Relaxed structures from a DFT study of a free-standing (011) film of 8 cation layers cut from monoclinic (P21/c) HfO2; with 3 × (O replaced by NH) on each face per 37 Å² cell

They can include metastable forms, forms that only their symmetry keeps from distorting, and reference structures, such as a clean host or a free molecule. Many lattices were held, and may come from another functional. Learned potentials proposed many of the starting structures, and made any amorphous part.

A film (6 H, 16 Hf, 6 N and 26 O atoms), relaxed in r2SCAN+rVV10:
54
Lattice="5.0868 0 0 0.8486 7.3276 0 0 0 29.2" pbc="T T F"
H 4.248 6.579 6.999
H 4.093 0.71 7.192
H 4.993 2.874 7.239
N 3.378 0.093 7.562
N 0.744 2.778 7.807
O 1.579 6.386 8.168
Hf 1.699 0.967 8.522
Hf 2.051 4.37 8.451
O 3.956 4.889 8.917
O 2.973 2.513 8.972
Hf 5.099 6.451 9.658
O 0.145 1.058 9.964
Hf 4.641 3.099 10.021
N 1.086 4.591 10.138
O 2.498 0.09 10.243
O 3.469 3.691 11.562
O 5.669 6.519 11.743
Hf 1.316 0.637 11.856
O 0.673 2.653 11.902
Hf 1.72 4.618 12.163
O 2.891 6.183 12.743
O 3.043 1.209 12.777
Hf 4.197 2.774 13.375
O 5.247 4.708 13.641
Hf 4.625 6.746 13.679
O 0.255 0.895 13.79
O 2.465 3.688 13.952
O 2.62 0.011 15.248
O 4.83 2.805 15.41
Hf 1.309 4.281 15.522
O 5.774 6.319 15.559
Hf 0.888 0.926 15.825
O 2.043 2.49 16.422
O 3.043 4.844 16.457
Hf 4.214 6.409 17.037
O 4.413 1.047 17.298
Hf 3.769 3.062 17.344
O 5.352 4.507 17.457
O 1.617 0.009 17.638
O 2.587 3.607 18.957
N 4.848 6.435 19.062
Hf 0.444 0.599 19.179
O 4.941 2.64 19.236
Hf 0.836 4.575 19.542
O 2.112 1.184 20.23
O 1.978 6.136 20.283
Hf 3.386 2.73 20.678
Hf 3.883 6.655 20.749
O 4.356 4.639 21.032
N 4.342 0.919 21.392
N 1.708 3.605 21.638
H 5.181 0.823 21.959
H 0.993 2.989 22.009
H 1.688 4.447 22.201

A film (6 H, 16 Hf, 6 N and 26 O atoms), relaxed in r2SCAN+rVV10:
54
Lattice="5.0868 0 0 0.8486 7.3276 0 0 0 29.3" pbc="T T F"
H 4.295 6.558 6.988
H 4.141 0.689 7.179
H 5.039 2.856 7.23
N 3.425 0.073 7.55
N 0.792 2.761 7.796
O 1.627 6.369 8.158
Hf 2.1 4.353 8.44
Hf 1.748 0.951 8.51
O 4.004 4.872 8.908
O 3.024 2.496 8.953
Hf 5.148 6.433 9.648
O 0.194 1.04 9.952
Hf 4.69 3.08 10.008
N 1.135 4.571 10.128
O 2.549 0.077 10.232
O 3.517 3.665 11.55
O 5.718 6.5 11.733
Hf 1.366 0.616 11.846
O 0.723 2.632 11.892
Hf 1.77 4.597 12.153
O 2.944 6.161 12.726
O 3.091 1.189 12.771
Hf 4.247 2.752 13.364
O 5.297 4.685 13.631
Hf 4.676 6.725 13.669
O 0.305 0.874 13.782
O 2.519 3.671 13.943
O 3.509 7.308 15.235
O 4.878 2.781 15.404
Hf 1.358 4.259 15.513
O 0.732 6.297 15.548
Hf 0.938 0.901 15.823
O 2.095 2.468 16.413
O 3.086 4.819 16.457
Hf 4.255 6.383 17.025
O 4.447 1.013 17.293
Hf 3.832 3.038 17.325
O 5.408 4.488 17.443
O 2.512 7.327 17.633
O 2.658 3.573 18.965
N 4.861 6.373 19.057
Hf 0.467 0.555 19.184
O 5.006 2.623 19.201
Hf 0.888 4.544 19.543
O 2.051 6.096 20.203
O 2.07 1.174 20.278
Hf 3.431 2.656 20.623
Hf 3.913 6.68 20.729
O 4.406 0.888 21.15
N 4.442 4.633 21.191
N 1.822 3.481 21.708
H 1.12 2.836 22.056
H 4.86 4.462 22.104
H 1.871 4.291 22.312
